Relaxed structures from a DFT study of the aqueous equilibrium [TeOF(OH)4]⁻ ⇌ [TeO2F(OH)3]²⁻ + H⁺

They can include metastable forms and fragments. Learned potentials proposed many of the starting structures.

A dissolved species (1 F, 4 H, 5 O and 1 Te atoms, charge -1, singlet), relaxed in B3LYP-D4 in a continuum of water:
11
pbc="F F F"
Te -0.088 0.052 0.185
F 0.279 1.39 1.632
O 0.282 -1.357 1.536
O 1.876 -0.042 -0.006
O -0.145 -1.28 -1.293
O 0.049 1.575 -1.1
O -1.918 0.157 0.463
H -0.845 1.938 -1.235
H 2.161 0.643 -0.637
H -1.081 -1.472 -1.486
H -0.568 -1.604 1.941

A dissolved species (1 F, 2 H, 4 O and 1 Te atoms, charge -1, singlet), relaxed in B3LYP-D4 in a continuum of water:
8
pbc="F F F"
Te 0.03 0.324 0.453
F -0.819 -0.154 2.214
O -0.829 1.941 0.466
O 1.68 -0.113 1.127
O 0.627 0.571 -1.44
O -1.07 -1.198 -0.109
H -0.962 -1.312 -1.073
H 1.343 -0.059 -1.639

A dissolved species (1 F, 4 H, 5 O and 1 Te atoms, charge -1, singlet), relaxed in B3LYP-D4 in a continuum of water:
11
pbc="F F F"
Te 0.129 0.42 -0.054
F 0.074 1.256 1.768
O -0.904 -1.065 0.783
O -1.657 1.231 -0.372
O 1.722 -0.601 0.581
O 1.038 1.863 -0.763
O 0.088 -0.553 -1.787
H -0.286 -1.692 1.199
H -2.353 0.64 -0.034
H 2.523 -0.095 0.353
H -0.373 -1.403 -1.672

A dissolved species (1 F, 4 H, 5 O and 1 Te atoms, charge -1, singlet), relaxed in B3LYP-D4 in a continuum of water:
11
pbc="F F F"
Te -0.409 0.145 0.311
F -0.695 -1.141 1.809
O 0.082 1.12 -1.357
O -1.802 -0.817 -0.727
O 1.079 0.965 1.354
O -1.635 1.341 0.997
O 0.871 -1.301 -0.229
H 0.713 1.83 -1.138
H -1.403 -1.588 -1.167
H 1.896 0.458 1.202
H 1.303 -1.012 -1.053

A dissolved species with 12 outer waters (1 F, 28 H, 17 O and 1 Te atoms, charge -1, singlet), relaxed in B3LYP-D4 in a continuum of water:
47
pbc="F F F"
Te 0.185 1.318 0.144
F -0.027 3.102 1.001
O 1.005 0.718 1.841
O 2.017 1.839 -0.25
O 0.541 -0.41 -0.802
O -0.366 2.178 -1.545
O -1.556 0.823 0.67
H -1.341 2.057 -1.74
H 2.204 1.952 -1.232
H -0.303 -0.924 -0.834
H 0.287 0.385 2.446
O 2.098 -2.525 -0.073
H 2.622 -2.846 -0.823
H 1.648 -1.706 -0.393
O 0.799 4.143 -3.033
H 0.301 3.504 -2.468
H 0.288 4.205 -3.853
O -1.991 -1.552 -0.461
H -2.013 -0.662 -0.013
H -2.585 -1.492 -1.224
O -3.672 2.394 0.373
H -2.867 1.834 0.565
H -4.424 1.886 0.713
O 3.068 -1.094 2.126
H 2.392 -0.388 2.011
H 2.895 -1.687 1.364
O 1.903 -2.531 4.235
H 2.337 -2.027 3.508
H 0.992 -2.691 3.907
O -2.96 2.057 -2.234
H -3.383 2.171 -1.345
H -3.228 1.174 -2.53
O -1.187 -0.169 3.205
H -1.55 0.094 2.327
H -1.104 -1.151 3.181
O 1.506 -0.276 -3.395
H 0.746 -0.213 -3.993
H 1.114 -0.331 -2.492
O 2.719 2.135 -2.809
H 2.122 2.87 -3.073
H 2.302 1.316 -3.167
O -0.698 -2.894 3.191
H -0.607 -3.207 2.249
H -1.314 -3.509 3.616
O -0.415 -3.601 0.6
H 0.496 -3.335 0.345
H -0.995 -2.936 0.168

A dissolved species (1 F, 1 H, 4 O and 1 Te atoms, charge -2, singlet), relaxed in B3LYP-D4 in a continuum of water:
7
pbc="F F F"
Te -0.081 0.13 0.286
F -0.814 0.315 2.218
O 1.071 -1.177 0.921
O 0.378 1.922 0.363
O 0.668 0.049 -1.606
O -1.784 -0.382 -0.24
H 0.563 -0.857 -1.942

A dissolved species (1 F, 3 H, 5 O and 1 Te atoms, charge -2, singlet), relaxed in B3LYP-D4 in a continuum of water:
10
pbc="F F F"
Te -0.183 -0.23 -0.108
F -1.534 -1.321 0.986
O 0.243 0.717 1.456
O 1.139 0.824 -1.22
O 1.201 -1.656 0.329
O -0.665 -1.217 -1.614
O -1.693 1.067 -0.531
H 1.565 1.474 -0.635
H 1.625 -1.398 1.166
H -1.699 1.74 0.171

A dissolved species with 12 outer waters (1 F, 27 H, 17 O and 1 Te atoms, charge -2, singlet), relaxed in B3LYP-D4 in a continuum of water:
46
pbc="F F F"
Te -0.613 -0.377 1.206
F -2.141 -1.028 2.354
O -0.019 0.596 2.723
O 0.919 0.235 0.097
O 0.438 -2.002 1.738
O -1.367 -1.399 -0.183
O -1.77 1.162 0.611
H 1.092 1.209 0.177
H 1.033 -1.77 2.487
H -1.481 1.973 1.085
O -1.426 0.671 5.014
H -0.918 1.312 5.531
H -0.945 0.614 4.144
O -0.752 -0.97 -2.752
H 0.226 -1.009 -2.737
H -0.98 -1.145 -1.799
O 0.791 2.896 -2.585
H -0.093 2.469 -2.452
H 1.338 2.203 -3.023
O 1.996 -1.113 -1.953
H 1.631 -0.568 -1.211
H 1.977 -2.022 -1.574
O -1.6 1.607 -2.14
H -1.661 1.483 -1.165
H -1.313 0.722 -2.466
O 1.619 -3.407 -0.392
H 1.349 -2.872 0.389
H 0.753 -3.768 -0.686
O -3.896 -0.93 -0.975
H -3.854 -0.076 -1.429
H -2.97 -1.07 -0.64
O -1.097 -3.987 -0.757
H -1.214 -3.035 -0.481
H -1.457 -4.028 -1.656
O 1.952 -0.795 3.849
H 1.24 -0.174 3.526
H 1.648 -1.094 4.719
O 2.362 0.916 -3.794
H 1.976 0.667 -4.647
H 2.283 0.109 -3.236
O 1.481 2.91 0.007
H 2.421 3.119 0.114
H 1.291 2.981 -0.97
O -0.365 3.202 2.099
H -0.169 2.302 2.466
H 0.282 3.281 1.367
